Relaxed point defects in Zr15N16 (Im-3m)

Each is one defect in a periodic cell, named by the atoms that it adds and removes. Nearby atoms may have rearranged, and its site needn't be the most stable one. Unless it was free, the lattice is the bulk crystal's, which may come from another functional.

O in place of one N atom (N31OZr30), relaxed in r2SCAN:
62
Lattice="0 0 -9.1442 0 9.1442 0 9.1442 0 0" pbc="T T T"
N 4.57 0 -6.874
Zr 6.902 0 -6.883
Zr 9.137 2.235 -6.909
N 2.285 2.282 -6.863
N 6.859 2.288 -6.857
N 4.588 4.572 -6.921
N 2.285 6.863 -6.863
N 6.859 6.857 -6.857
Zr 9.137 6.909 -6.909
Zr 2.241 0 -6.782
N 9.138 0 -6.817
Zr 4.578 2.311 -6.834
Zr 2.332 4.572 -6.831
Zr 6.811 4.572 -6.805
N 9.14 4.572 -6.849
Zr 4.578 6.834 -6.834
Zr 0.024 0 -4.572
N 2.282 0 -4.572
Zr 4.542 0 -4.572
N 6.856 0 -4.572
N 4.588 2.224 -4.572
Zr 2.332 2.313 -4.572
Zr 6.811 2.34 -4.572
N 9.14 2.295 -4.572
Zr 0.012 4.572 -4.572
N 2.213 4.572 -4.572
N 6.935 4.572 -4.572
Zr 2.332 6.831 -4.572
Zr 6.811 6.805 -4.572
N 9.14 6.849 -4.572
N 4.588 6.921 -4.572
Zr 2.241 0 -2.362
N 4.57 0 -2.27
Zr 6.902 0 -2.262
N 9.138 0 -2.327
N 2.285 2.282 -2.282
Zr 4.578 2.311 -2.311
N 6.859 2.288 -2.288
Zr 2.332 4.572 -2.313
Zr 6.811 4.572 -2.34
N 9.14 4.572 -2.295
Zr 4.578 6.834 -2.311
N 2.285 6.863 -2.282
N 6.859 6.857 -2.288
Zr 9.137 2.235 -2.235
N 4.588 4.572 -2.224
Zr 9.137 6.909 -2.235
O 2.387 0 0
Zr 4.587 0 0
N 6.751 0 0
N 4.57 2.27 0
Zr 6.902 2.262 0
N 9.138 2.327 0
Zr 2.241 2.362 0
Zr 0.024 4.572 0
N 2.282 4.572 0
Zr 4.542 4.572 0
N 6.856 4.572 0
Zr 2.241 6.782 0
N 9.138 6.817 0
N 4.57 6.874 0
Zr 6.902 6.883 0
